Relaxed structures from a DFT study of interstitial Cl in amorphous In-Ga-Zn oxide (In:Ga:Zn = 5:1:6)

They can include metastable forms and reference structures, such as a clean host or a free molecule. Learned potentials proposed many of the starting structures, and made any amorphous part.

A periodic cell (ClGa6In30O90Zn36, charge -1), relaxed in r2SCAN:
163
Lattice="12.7801 0 0 0 12.7801 0 0 0 12.7801" pbc="T T T"
Zn 8.128 7.04 0.129
Zn 9.603 4.094 0.324
Zn 1.935 5.926 0.294
O 12.18 9.851 0.306
O 2.396 10.009 0.303
Zn 11.487 1.685 0.528
O 7.3 12.653 0.527
O 5.486 9.657 0.593
In 11.673 6.253 0.711
O 4.135 12.756 0.722
Zn 4.079 8.375 0.794
O 11.037 12.618 0.875
O 5.393 2.747 1.168
Zn 6.679 4.203 1.267
In 8.5 1.252 1.351
O 0.294 2.387 1.351
In 5.658 11.619 1.418
O 0.718 5.559 1.742
In 8.554 9.868 1.734
O 8.316 3.225 1.809
O 8.045 7.904 1.8
O 10.815 4.571 1.921
O 11.112 7.531 2.271
In 12.062 9.367 2.343
Zn 2.392 10.072 2.344
O 1.208 8.552 2.417
Zn 1.144 1.253 2.745
Zn 12.645 3.992 2.702
O 4.186 7.767 2.706
Ga 5 2.006 2.785
O 6.457 5.356 2.762
O 10.251 10.417 2.76
O 4.149 10.702 2.817
Zn 10.699 12.36 2.85
O 7.003 10.689 2.854
O 1.801 11.928 3.008
O 3.136 1.569 3.115
O 5.688 0.318 3.221
O 8.997 0.485 3.235
Zn 7.701 6.731 3.193
In 9.39 3.972 3.404
In 1.455 6.674 3.44
In 5.52 9.213 3.376
O 2.921 5.199 3.5
O 12.307 0.314 3.576
In 4.805 6.024 3.765
Ga 10.939 6.737 3.902
In 3.708 12.404 3.951
O 0.795 2.881 4.068
Zn 7.378 12.256 4.059
O 4.982 3.15 4.193
O 12.363 5.626 4.24
O 9.261 5.96 4.152
O 12.361 10.161 4.302
In 2.836 3.351 4.421
Ga 0.61 11.687 4.42
O 6.564 7.672 4.486
O 7.978 3.077 4.628
O 10.783 3.038 4.687
Zn 10.409 9.865 4.789
Zn 12.286 1.608 5.082
O 10.992 8.031 5.177
O 8.52 10.359 5.166
In 9.222 1.599 5.319
O 1.88 7.597 5.266
O 5.147 9.885 5.371
O 1.962 10.432 5.478
Zn 0.518 8.978 5.629
In 6.37 3.758 5.672
O 4.94 5.316 5.734
Zn 3.364 9.052 5.84
O 10.461 12.763 5.813
O 7.727 0.085 5.901
In 11.948 4.513 6.007
Zn 8.779 6.143 6.035
In 7.148 9.019 5.958
O 3.894 12.603 6.024
O 0.531 12.663 6.008
O 2.97 2.567 6.296
Ga 9.166 11.556 6.438
O 1.105 4.849 6.805
O 10.738 10.268 6.842
O 12.248 2.567 6.866
O 7.492 5.081 6.949
Zn 5.157 11.231 6.916
O 10.442 5.586 7.036
O 8.614 7.859 7.015
In 2.138 11.803 7.125
Zn 11.814 11.914 7.058
O 3.792 7.641 7.183
In 4.397 1.508 7.319
O 6.221 2.466 7.308
Zn 5.338 6.205 7.274
In 1.883 6.682 7.31
In 10.763 8.061 7.289
O 9.162 2.237 7.424
O 0.197 8.131 7.429
In 1.411 2.8 7.552
O 6.374 9.769 7.724
O 3.58 10.397 7.902
In 7.542 0.933 7.997
Zn 10.968 1.946 8.203
In 8.947 4.259 8.243
O 8.678 11.796 8.202
O 5.625 12.72 8.209
O 1.844 0.729 8.448
Zn 4.878 8.72 8.404
O 11.533 0.168 8.703
O 0.871 10.865 8.651
Zn 7.783 7.554 8.771
O 5.937 6.853 8.921
O 3.96 2.608 9.119
Zn 12.666 9.263 9.073
Zn 7.421 10.65 9.068
O 10.909 8.426 9.444
O 1.397 3.276 9.521
O 10.559 3.426 9.502
O 2.676 6.247 9.461
O 8.767 6.014 9.579
O 12.456 5.97 9.616
Zn 9.954 12.324 9.647
Zn 0.438 12.505 9.654
In 2.749 10.132 9.802
Zn 5.706 2.923 9.889
O 7.604 3.52 9.889
O 8.026 9.029 9.98
O 8.52 0.816 10.067
Zn 2.605 1.535 10.059
Zn 2.998 4.325 10.099
Zn 5.021 12.478 10.054
O 4.48 8.948 10.328
In 10.618 6.437 10.408
In 12.506 4.083 10.465
Zn 1.143 6.864 10.495
O 1.235 8.906 10.548
O 3.255 11.984 10.528
O 6.46 11.286 10.635
Zn 9.209 2.52 10.696
O 4.96 4.734 10.719
In 4.43 6.839 10.7
In 7.046 5.372 10.758
O 10.711 11.129 10.94
O 5.715 1.305 11.022
Cl 12.34 1.663 11.147
In 9.764 9.302 11.133
Zn 7.308 0.123 11.417
In 6.454 9.368 11.545
O 0.63 11.897 11.582
O 6.463 7.22 11.707
O 1.628 4.494 11.779
O 11.118 4.9 11.929
O 2.676 1.577 11.981
O 10.002 7.444 12.158
O 0.434 7.248 12.37
Ga 0.969 9.027 12.432
Ga 11.785 11.539 12.38
O 3.345 7.034 12.487
O 8.346 9.942 12.514
In 2.502 12.14 12.474
Zn 4.614 1.647 12.569
O 9.709 2.166 12.581
Zn 1.505 2.865 12.74
O 7.918 5.067 12.674

A periodic cell (ClGa6In30O90Zn36, charge -1), relaxed in HSE06:
163
Lattice="12.7801 0 0 0 12.7801 0 0 0 12.7801" pbc="T T T"
Zn 8.151 7.044 0.117
Zn 9.615 4.097 0.333
Zn 1.96 5.915 0.292
O 12.178 9.854 0.309
O 2.346 10.066 0.297
Zn 11.493 1.672 0.516
O 7.27 12.679 0.534
O 5.493 9.647 0.572
In 11.714 6.234 0.719
O 4.128 12.722 0.71
Zn 4.236 8.238 0.829
O 11.034 12.615 0.862
O 5.393 2.737 1.183
In 8.496 1.256 1.342
O 0.303 2.37 1.347
Zn 6.69 4.193 1.279
In 5.648 11.597 1.416
In 8.543 9.848 1.733
O 8.328 3.219 1.821
O 0.74 5.548 1.75
O 8.114 7.88 1.8
O 10.827 4.562 1.925
O 11.158 7.505 2.274
In 12.069 9.35 2.335
Zn 2.403 10.078 2.308
O 1.217 8.547 2.437
Zn 12.657 3.975 2.695
O 6.446 5.385 2.736
O 4.251 7.747 2.739
O 10.249 10.395 2.739
Zn 1.143 1.236 2.75
Ga 5.004 2.003 2.799
O 4.159 10.693 2.829
O 6.997 10.678 2.843
Zn 10.696 12.346 2.828
O 1.817 11.927 3.04
O 3.149 1.563 3.128
O 5.677 0.313 3.228
O 8.999 0.487 3.211
Zn 7.695 6.744 3.205
In 9.403 3.968 3.405
In 5.519 9.227 3.435
O 2.903 5.194 3.533
In 1.434 6.664 3.454
O 12.307 0.289 3.573
In 4.796 5.975 3.75
Ga 10.933 6.73 3.905
Zn 7.387 12.273 4.034
In 3.712 12.399 3.953
O 0.805 2.863 4.063
O 9.262 5.947 4.149
O 4.984 3.167 4.19
O 12.354 5.622 4.255
O 12.357 10.153 4.282
In 2.836 3.33 4.416
Ga 0.608 11.673 4.426
O 6.617 7.724 4.502
O 7.984 3.087 4.625
O 10.778 3.031 4.687
Zn 10.403 9.866 4.771
Zn 12.28 1.599 5.071
O 10.961 8.025 5.18
O 8.521 10.375 5.173
In 9.214 1.616 5.327
O 1.854 7.586 5.268
O 5.131 9.879 5.399
O 1.937 10.427 5.507
Zn 0.506 8.977 5.623
In 6.384 3.76 5.678
O 4.99 5.333 5.711
O 10.454 0.012 5.814
O 7.734 0.102 5.888
Zn 3.341 9.06 5.866
In 11.938 4.509 6.013
Zn 8.798 6.137 6.048
In 7.176 9.036 5.979
O 3.869 12.614 6.023
O 0.528 12.654 6.006
O 2.974 2.603 6.308
Ga 9.165 11.581 6.427
O 1.077 4.86 6.828
O 10.735 10.29 6.826
O 12.256 2.57 6.859
Zn 5.137 11.238 6.924
O 7.513 5.061 6.952
O 10.435 5.541 7.042
O 8.623 7.86 7.03
In 2.127 11.807 7.13
Zn 11.804 11.94 7.057
O 3.747 7.634 7.195
In 4.387 1.518 7.316
O 6.213 2.447 7.278
Zn 5.297 6.23 7.261
In 1.846 6.689 7.301
In 10.747 8.12 7.287
O 9.15 2.236 7.43
O 0.174 8.131 7.428
In 1.407 2.812 7.548
O 6.37 9.775 7.718
O 3.566 10.396 7.902
In 7.535 0.933 7.984
Zn 10.968 1.96 8.193
O 8.669 11.804 8.188
O 5.616 12.735 8.2
In 8.949 4.257 8.251
O 1.841 0.737 8.441
Zn 4.873 8.722 8.397
O 11.522 0.178 8.711
O 0.875 10.865 8.653
Zn 7.78 7.543 8.785
O 5.92 6.884 8.894
O 3.957 2.623 9.108
Zn 12.67 9.258 9.074
Zn 7.415 10.655 9.059
O 10.896 8.436 9.432
O 1.381 3.289 9.509
O 10.558 3.428 9.506
O 2.677 6.253 9.473
O 8.766 6.008 9.596
O 12.448 5.986 9.644
Zn 9.944 12.326 9.644
Zn 0.433 12.505 9.646
In 2.748 10.123 9.797
Zn 5.696 2.93 9.906
O 7.603 3.525 9.892
Zn 2.597 1.561 10.048
O 8.022 9.039 9.976
Zn 5.015 12.477 10.047
O 8.503 0.81 10.062
Zn 2.987 4.34 10.088
O 4.467 8.94 10.322
In 10.612 6.451 10.408
In 12.499 4.099 10.462
Zn 1.148 6.867 10.511
O 3.248 11.966 10.512
O 1.235 8.912 10.551
O 6.452 11.281 10.628
Zn 9.203 2.51 10.688
O 4.984 4.751 10.703
In 4.443 6.839 10.681
In 7.059 5.361 10.779
O 10.688 11.125 10.947
O 5.697 1.304 11.019
Cl 12.35 1.697 11.143
In 9.747 9.308 11.129
Zn 7.286 0.122 11.416
In 6.457 9.372 11.533
O 0.608 11.936 11.579
O 6.477 7.225 11.691
O 1.621 4.491 11.777
O 11.127 4.925 11.936
O 2.682 1.566 11.972
O 10.012 7.466 12.134
O 0.472 7.254 12.396
Ga 0.966 9.043 12.432
Ga 11.778 11.533 12.373
In 2.497 12.142 12.442
O 3.414 6.982 12.502
O 8.337 9.93 12.52
Zn 4.619 1.623 12.589
O 9.704 2.17 12.584
Zn 1.502 2.849 12.723
O 7.927 5.066 12.678
